Relaxed surfaces of SiSb12O20 (I-4)

Miller indices refer to the conventional cell with roughly a = 13.5 Å, c = 6.2 Å. A slab's termination, or an adsorbate's site, needn't be the most stable one. Unless it was free, the lattice is the bulk crystal's, which may come from another functional.

A (112) slab (80 O, 48 Sb and 4 Si atoms), relaxed in r2SCAN with the first 51 atoms held:
132
Lattice="9.9297 0 0 0 18.7121 0 0 0 28.0258" pbc="T T F"
O 0.549 10.327 11.485
O 5.021 7.816 11.696
O 4.935 12.755 11.701
O 2.304 8.385 12.109
O 2.932 3.353 12.162
Sb 8.228 13.507 12.191
O 4.905 1.139 12.639
O 7.518 1.54 12.584
O 7.582 15.313 12.642
Sb 2.997 1.469 12.671
Si 1.114 9.356 12.676
Sb 9.447 1.772 12.783
O 5.258 10.364 12.841
O 4.694 15.438 12.753
Sb 0.193 5.338 12.87
O 9.816 8.425 13.23
O 6.612 17.704 13.322
O 7.013 8.217 13.389
Sb 1.707 13.374 13.408
O 9.534 3.56 13.524
O 9.681 13.315 13.5
Sb 5.064 8.553 13.56
Sb 5.188 12.171 13.609
O 7.105 12.63 13.61
Sb 2.285 16.94 13.767
O 1.716 10.287 13.881
Sb 6.308 0.803 14.002
Sb 6.181 15.897 13.962
Sb 3.604 5.205 14.077
O 1.651 5.397 14.176
O 8.845 6.003 14.264
O 1.75 15.152 14.287
O 9.365 0.971 14.619
Sb 8.473 7.887 14.618
O 3.821 3.399 14.835
O 3.907 17.172 14.83
O 1.19 17.741 15.243
Sb 7.114 4.151 15.325
O 1.818 12.709 15.295
O 6.404 10.896 15.718
Si 0 0 15.81
O 6.467 5.957 15.775
O 3.791 10.495 15.773
Sb 1.882 10.825 15.805
O 3.58 6.082 15.887
Sb 8.333 11.128 15.917
O 4.143 1.008 15.974
Sb 9.008 14.694 16.003
O 8.702 17.781 16.364
O 5.498 8.348 16.456
O 5.898 17.573 16.523
Sb 4.189 17.309 7.322
Sb 3.842 13.651 7.372
Sb 5.433 5.235 7.868
O 3.754 15.529 8.069
O 2.175 13.144 8.16
O 5.884 17.493 8.231
O 3.579 4.886 8.398
O 6.414 3.712 8.624
O 3.041 18.282 8.567
O 4.892 13.014 8.898
Sb 9.29 4.04 8.953
O 8.57 5.821 9.223
O 8.719 10.839 9.312
O 5.684 6.407 9.421
O 6.925 1.107 9.502
Sb 0.697 10.975 9.598
Sb 1.195 14.462 9.552
O 5.898 10.551 9.767
O 8.23 17.197 9.891
O 7.757 8.35 9.986
O 1.006 4.249 10.051
Sb 6.441 17.991 10.053
Si 2.577 18.114 10.12
Sb 2.934 4.119 10.184
Sb 4.346 11.628 10.181
O 1.042 17.62 10.206
O 0.581 12.769 10.336
Sb 6.501 2.767 10.391
O 8.422 3.267 10.569
Sb 7.303 6.583 10.563
Sb 3.426 7.659 10.589
Sb 7.553 10.151 10.736
O 2.743 0.885 10.818
O 2.746 14.434 10.81
Sb 4.494 15.315 10.77
O 3.559 17.092 10.899
O 3.033 5.824 11.158
O 0.019 15.158 11.26
Sb 9.478 17.034 11.38
Sb 3.837 2.781 16.674
O 8.388 12.902 16.709
Sb 3.951 17.867 16.656
O 5.883 3.255 16.829
O 8.411 4.023 16.826
Sb 0.491 4.055 16.827
O 0.635 0.936 17.002
Sb 5.099 6.55 17.11
Sb 1.316 7.552 17.15
Sb 5.214 10.174 17.107
Sb 2.463 14.468 17.09
O 0.56 14.786 17.282
O 7.696 15.387 17.411
O 8.08 9.964 17.587
O 0.68 5.786 17.74
Sb 7.371 17.288 17.772
O 2.44 12.67 17.953
O 2.901 7.84 18.31
O 7.766 7.299 18.364
Sb 6.942 2.758 18.476
O 0.189 8.478 18.527
Sb 6.122 13.774 18.486
O 0.38 3.182 18.623
Si 8.509 8.77 18.588
Sb 0.572 1.276 18.918
O 2.727 15.372 18.949
O 5.658 15.633 19.044
O 2.516 1.295 19.073
O 5.204 1.948 19.079
O 6.753 4.521 19.274
O 3.178 10.505 19.457
Sb 8.177 5.851 19.688
O 4.332 17.909 19.677
Sb 2.831 12.415 19.839
O 4.651 13.155 19.795
O 5.112 8.482 19.935
Sb 3.152 8.669 20.079
O 8.05 9.228 20.099
Sb 4.084 15.968 20.181
Sb 4.008 1.007 20.302
O 7.076 6.683 21.088
Sb 6.595 8.559 21.23
